Relaxed structures: P42/mnm RuO2(100) on Fm-3m HfC(100)

3 cells of RuO2(100) on 4 of HfC(100), with [010] along [001]; the film is strained by +3.7% and −0.7% in the plane and −2.5% along its normal. The learned potential PET-MAD placed the film on the substrate, for up to three pairs of terminations. DFT then relaxed up to 6 Å on each side of the interface, with the rest of the substrate held and the rest of the film rigid, and the same atoms of each slab alone.

The strained slab of P42/mnm RuO2(100) alone (36 O and 18 Ru atoms), relaxed in r2SCAN+rVV10:
54
Lattice="3.2753 3.2753 0 -6.5507 6.5507 0 0 0 25.92" pbc="T T F"
O 0.391 1.443 6.547
O -1.793 3.627 6.547
O -3.976 5.81 6.547
Ru -0.339 2.897 7.515
Ru -2.522 5.081 7.515
Ru -4.706 7.265 7.515
O 1.46 2.511 8.36
O -0.724 4.695 8.36
O -2.908 6.879 8.36
O -1.312 1.924 8.801
O -3.496 4.107 8.801
O -5.679 6.291 8.801
Ru 2.444 3.497 9.696
Ru 0.261 5.68 9.696
Ru -1.923 7.864 9.696
O 0.729 3.965 10.574
O -1.455 6.148 10.574
O -3.638 8.332 10.574
O 0.18 1.233 10.994
O -2.004 3.416 10.994
O -4.187 5.6 10.994
Ru -0.296 2.941 11.879
Ru -2.479 5.125 11.879
Ru -4.663 7.308 11.879
O 1.416 2.468 12.751
O -0.767 4.652 12.751
O -2.951 6.835 12.751
O -1.317 1.924 13.163
O -3.5 4.108 13.163
O -5.684 6.292 13.163
Ru 2.441 3.487 14.049
Ru 0.257 5.671 14.049
Ru -1.926 7.854 14.049
O 0.738 3.968 14.932
O -1.446 6.151 14.932
O -3.63 8.335 14.932
O 0.19 1.24 15.349
O -1.993 3.424 15.349
O -4.177 5.607 15.349
Ru -0.287 2.947 16.231
Ru -2.471 5.13 16.231
Ru -4.654 7.314 16.231
O 1.411 2.461 17.133
O -0.772 4.644 17.133
O -2.956 6.828 17.133
O -1.286 1.945 17.566
O -3.469 4.128 17.566
O -5.653 6.312 17.566
Ru 2.385 3.432 18.416
Ru 0.201 5.616 18.416
Ru -1.982 7.8 18.416
O 0.91 4.142 19.375
O -1.274 6.326 19.375
O -3.457 8.509 19.375
